Relaxed structures: Fm-3m NaI(100) on P63/mmc MnTe(10-10)

4 cells of NaI(100) on 3 of MnTe(10-10), with [001] along [0001]; the film is strained by +3.0% and −3.3% in the plane and +0.4% along its normal. The learned potential PET-MAD placed the film on the substrate, for up to three pairs of terminations. DFT then relaxed up to 6 Å on each side of the interface, with the rest of the substrate held and the rest of the film rigid, and the same atoms of each slab alone.

The interface (24 I, 42 Mn, 24 Na and 42 Te atoms), relaxed in r2SCAN+rVV10:
132
Lattice="0 6.5714 0 -12.3379 0 0 0 0 57.6" pbc="T T F"
Te -10.274 1.645 6.893
Te -6.161 1.645 6.893
Te -2.048 1.645 6.893
Mn -12.332 0.162 8.29
Mn -8.22 0.162 8.29
Mn -4.107 0.162 8.29
Mn -12.331 3.128 8.292
Mn -8.219 3.128 8.292
Mn -4.106 3.128 8.292
Te -10.278 4.931 9.357
Te -6.166 4.931 9.357
Te -2.053 4.931 9.357
Te -8.225 1.643 10.756
Te -4.113 1.643 10.756
Te 0 1.643 10.756
Mn -10.284 3.305 11.913
Mn -6.171 3.305 11.913
Mn -2.058 3.305 11.913
Mn -10.283 6.56 11.916
Mn -6.17 6.56 11.916
Mn -2.057 6.56 11.916
Te -8.225 4.928 13.162
Te -4.113 4.928 13.162
Te 0 4.928 13.162
Te -10.282 1.643 14.349
Te -6.169 1.643 14.349
Te -2.056 1.643 14.349
Mn -8.225 0 15.536
Mn -4.113 0 15.536
Mn 0 0 15.536
Mn -8.225 3.286 15.536
Mn -4.113 3.286 15.536
Mn 0 3.286 15.536
Te -10.282 4.928 16.723
Te -6.169 4.928 16.723
Te -2.056 4.928 16.723
Te -8.225 1.643 17.911
Te -4.113 1.643 17.911
Te 0 1.643 17.911
Mn -10.282 0 19.098
Mn -6.169 0 19.098
Mn -2.056 0 19.098
Mn -10.282 3.286 19.098
Mn -6.169 3.286 19.098
Mn -2.056 3.286 19.098
Te -8.225 4.928 20.285
Te -4.113 4.928 20.285
Te 0 4.928 20.285
Te -10.282 1.643 21.472
Te -6.169 1.643 21.472
Te -2.056 1.643 21.472
Mn -8.225 0 22.659
Mn -4.113 0 22.659
Mn 0 0 22.659
Mn -8.225 3.286 22.659
Mn -4.113 3.286 22.659
Mn 0 3.286 22.659
Te -10.282 4.928 23.847
Te -6.169 4.928 23.847
Te -2.056 4.928 23.847
Te -8.225 1.643 25.034
Te -4.113 1.643 25.034
Te 0 1.643 25.034
Mn -10.286 0.034 26.264
Mn -6.17 0.037 26.264
Mn -2.053 0.034 26.265
Mn -10.279 3.252 26.261
Mn -6.169 3.258 26.264
Mn -2.061 3.253 26.261
Te -8.232 4.934 27.35
Te -4.109 4.936 27.349
Te 0 4.92 27.366
Te -10.289 1.633 28.777
Te -2.054 1.637 28.774
Te -6.17 1.663 28.764
Mn -8.224 3.481 29.756
Mn -4.119 3.484 29.754
Mn -0.004 3.46 29.78
Mn -8.241 6.395 29.761
Mn -4.103 6.398 29.761
Mn -0.004 6.368 29.772
Te -6.17 4.971 31.044
Te -10.275 4.906 31.106
Te -2.072 4.911 31.102
I -9.358 1.237 34.345
I -3.223 1.236 34.301
Na -9.381 4.522 34.599
Na -3.206 4.522 34.587
I -0.121 4.45 34.734
Na -6.288 1.135 34.794
Na -0.123 1.146 34.773
I -6.297 4.433 34.875
Na -9.371 1.225 37.743
Na -3.21 1.225 37.742
I -3.198 4.503 37.845
I -6.288 1.187 37.907
I -0.124 1.193 37.877
I -9.386 4.503 37.855
Na -0.123 4.475 37.892
Na -6.293 4.471 37.959
I -9.377 1.204 41.075
Na -6.293 1.204 41.075
I -3.208 1.204 41.075
Na -0.124 1.204 41.075
Na -9.377 4.489 41.075
I -6.293 4.489 41.075
Na -3.208 4.489 41.075
I -0.124 4.489 41.075
Na -9.377 1.204 44.279
I -6.293 1.204 44.279
Na -3.208 1.204 44.279
I -0.124 1.204 44.279
I -9.377 4.489 44.279
Na -6.293 4.489 44.279
I -3.208 4.489 44.279
Na -0.124 4.489 44.279
I -9.372 1.206 47.438
I -3.203 1.206 47.438
I -6.287 4.491 47.438
I -0.119 4.491 47.438
Na -6.283 1.212 47.508
Na -0.114 1.212 47.508
Na -9.368 4.498 47.508
Na -3.199 4.498 47.508
Na -9.369 1.209 50.541
Na -3.2 1.209 50.541
Na -6.284 4.495 50.541
Na -0.115 4.495 50.541
I -6.284 1.206 50.728
I -0.115 1.206 50.728
I -9.369 4.492 50.728
I -3.2 4.492 50.728

The strained slab of Fm-3m NaI(100) alone (24 I and 24 Na atoms), relaxed in r2SCAN+rVV10:
48
Lattice="0 6.5714 0 -12.3379 0 0 0 0 30.24" pbc="T T F"
I -9.375 1.206 7.069
I -3.206 1.206 7.069
I -6.29 4.491 7.069
I -0.121 4.491 7.069
Na -6.291 1.206 7.256
Na -0.122 1.206 7.256
Na -9.375 4.491 7.256
Na -3.206 4.491 7.256
Na -9.376 1.205 10.29
Na -3.208 1.205 10.29
Na -6.292 4.49 10.29
Na -0.123 4.49 10.29
I -6.292 1.206 10.36
I -0.123 1.206 10.36
I -9.377 4.492 10.36
I -3.208 4.492 10.36
I -9.381 1.204 13.518
Na -6.297 1.204 13.518
I -3.212 1.204 13.518
Na -0.128 1.204 13.518
Na -9.381 4.49 13.518
I -6.297 4.49 13.518
Na -3.212 4.49 13.518
I -0.128 4.49 13.518
Na -9.381 1.204 16.722
I -6.297 1.204 16.722
Na -3.212 1.204 16.722
I -0.128 1.204 16.722
I -9.381 4.49 16.722
Na -6.297 4.49 16.722
I -3.212 4.49 16.722
Na -0.128 4.49 16.722
I -9.376 1.206 19.881
I -3.207 1.206 19.881
I -6.291 4.492 19.881
I -0.122 4.492 19.881
Na -6.287 1.213 19.951
Na -0.118 1.213 19.951
Na -9.372 4.498 19.951
Na -3.203 4.498 19.951
Na -9.373 1.209 22.984
Na -3.204 1.209 22.984
Na -6.288 4.495 22.984
Na -0.119 4.495 22.984
I -6.288 1.207 23.171
I -0.119 1.207 23.171
I -9.373 4.492 23.171
I -3.204 4.492 23.171
